Relaxed structures: Fm-3m RbF(100) on Cmc21 Sr2Nb2O7(010)

3 cells of RbF(100) on 2 of Sr2Nb2O7(010), with [011] along [100]; the film is strained by +0.2% and −3.6% in the plane and +0.9% along its normal. The learned potential PET-MAD placed the film on the substrate, for up to three pairs of terminations. DFT then relaxed up to 6 Å on each side of the interface, with the rest of the substrate held and the rest of the film rigid, and the same atoms of each slab alone.

The interface (21 F, 16 Nb, 56 O, 21 Rb and 16 Sr atoms), relaxed in r2SCAN+rVV10:
130
Lattice="3.9609 0 0 0 11.4264 0 0 0 57.6" pbc="T T F"
O 0.002 1.044 6.679
O 0.002 6.757 6.679
O 0.003 3.892 7.057
O 0.003 9.605 7.057
Sr 1.982 2.408 7.368
Sr 1.982 8.121 7.368
Nb 0.004 5.456 7.951
Nb 0.004 11.169 7.951
O 1.982 5.666 8.333
O 1.982 11.379 8.333
O 0.002 1.749 9.36
O 0.002 7.462 9.36
O 0.002 4.607 9.905
O 0.002 10.32 9.905
Nb 0.012 2.877 10.815
Nb 0.012 8.59 10.815
Sr 1.985 0.021 10.967
O 1.982 2.993 11.05
Sr 1.985 5.734 10.967
O 1.982 8.706 11.05
O 0 1.424 12.156
O 0 7.137 12.156
O 0 4.28 12.572
O 0 9.994 12.572
O 1.98 0.142 13.667
Sr 1.98 2.875 13.742
O 1.98 5.855 13.667
Sr 1.98 8.588 13.742
Nb 0 0.006 13.918
Nb 0 5.72 13.918
O 0 1.74 14.836
O 0 7.453 14.836
O 0 4.558 15.339
O 0 10.271 15.339
O 1.98 2.883 16.391
O 1.98 8.596 16.391
Nb 0 2.689 16.694
Nb 0 8.402 16.694
O 0 1.18 17.705
O 0 6.893 17.705
Sr 1.98 5.352 17.861
Sr 1.98 11.065 17.861
O 0 3.9 18.107
O 0 9.613 18.107
O 1.98 1.043 19.948
O 1.98 6.756 19.948
Sr 0 2.495 20.193
Sr 0 8.209 20.193
O 1.98 4.036 20.349
O 1.98 9.749 20.349
Nb 1.98 5.546 21.361
Nb 1.98 11.259 21.361
O 0 0.026 21.663
O 0 5.739 21.663
O 1.98 1.701 22.716
O 1.98 7.414 22.716
O 1.98 4.597 23.218
O 1.98 10.31 23.218
Nb 1.98 2.863 24.136
Nb 1.98 8.576 24.136
Sr 0 0.018 24.313
Sr 0 5.731 24.313
O 0 2.998 24.387
O 0 8.712 24.387
O 1.98 1.424 25.482
O 1.98 7.137 25.482
O 1.98 4.28 25.898
O 1.98 9.994 25.898
O 0 0.152 26.992
O 0 5.844 27.002
Sr 0 8.587 27.047
Sr 0 2.874 27.109
Nb 1.98 0.019 27.241
Nb 1.98 5.71 27.241
O 1.98 7.459 28.127
O 1.98 1.734 28.192
O 1.98 4.563 28.676
O 1.98 10.278 28.657
O 0 8.572 29.689
O 0 2.836 29.766
Nb 1.981 8.367 29.997
Nb 1.98 2.635 30.11
Sr 0 5.364 30.958
O 1.98 6.843 30.974
Sr 0 10.951 30.998
O 1.98 1.094 31.072
O 1.98 3.928 31.412
O 1.98 9.609 31.352
F 3.96 6.123 33.354
F 3.96 10.335 33.509
Rb 1.98 8.162 33.624
Rb 1.98 0.757 33.943
Rb 1.98 4.34 34.103
F 3.96 2.533 34.264
F 1.974 8.183 36.596
Rb 3.955 10.106 36.593
Rb 3.955 6.307 36.73
F 1.974 0.533 36.794
Rb 3.954 2.47 36.885
F 1.974 4.45 36.867
Rb 1.974 0.571 39.582
F 3.955 2.475 39.582
Rb 1.974 4.38 39.582
F 3.955 6.284 39.582
Rb 1.974 8.188 39.582
F 3.955 10.093 39.582
F 1.974 0.571 42.403
Rb 3.955 2.475 42.403
F 1.974 4.38 42.403
Rb 3.955 6.284 42.403
F 1.974 8.188 42.403
Rb 3.955 10.093 42.403
Rb 1.974 0.571 45.223
F 3.955 2.475 45.223
Rb 1.974 4.38 45.223
F 3.955 6.284 45.223
Rb 1.974 8.188 45.223
F 3.955 10.093 45.223
Rb 0.002 2.484 48.039
Rb 0.002 6.293 48.039
Rb 0.002 10.101 48.039
F 1.979 0.579 48.073
F 1.979 4.388 48.073
F 1.979 8.197 48.073
F 3.955 2.476 50.81
F 3.955 6.285 50.81
F 3.955 10.094 50.81
Rb 1.975 0.573 50.871
Rb 1.975 4.381 50.871
Rb 1.975 8.19 50.871

The strained slab of Fm-3m RbF(100) alone (21 F and 21 Rb atoms), relaxed in r2SCAN+rVV10:
42
Lattice="3.9609 0 0 0 11.4264 0 0 0 30.24" pbc="T T F"
Rb 1.971 0.537 6.649
F 3.956 2.439 6.714
Rb 1.971 4.342 6.651
F 3.951 6.249 6.707
Rb 1.972 8.154 6.656
F 3.952 10.058 6.715
F 1.969 0.531 9.458
Rb 3.95 2.436 9.496
F 1.972 4.339 9.452
Rb 3.952 6.245 9.485
F 1.971 8.147 9.457
Rb 3.952 10.056 9.492
Rb 1.972 0.545 12.302
F 3.953 2.45 12.302
Rb 1.972 4.354 12.302
F 3.953 6.258 12.302
Rb 1.972 8.163 12.302
F 3.953 10.067 12.302
F 1.972 0.545 15.123
Rb 3.953 2.45 15.123
F 1.972 4.354 15.123
Rb 3.953 6.258 15.123
F 1.972 8.163 15.123
Rb 3.953 10.067 15.123
Rb 1.972 0.545 17.943
F 3.953 2.45 17.943
Rb 1.972 4.354 17.943
F 3.953 6.258 17.943
Rb 1.972 8.163 17.943
F 3.953 10.067 17.943
F 1.977 0.553 20.793
Rb 0 2.458 20.759
F 1.977 4.362 20.793
Rb 0 6.267 20.759
F 1.977 8.171 20.793
Rb 0 10.076 20.759
F 3.953 2.451 23.53
F 3.953 6.26 23.53
F 3.953 10.068 23.53
Rb 1.973 0.547 23.591
Rb 1.973 4.356 23.591
Rb 1.973 8.165 23.591
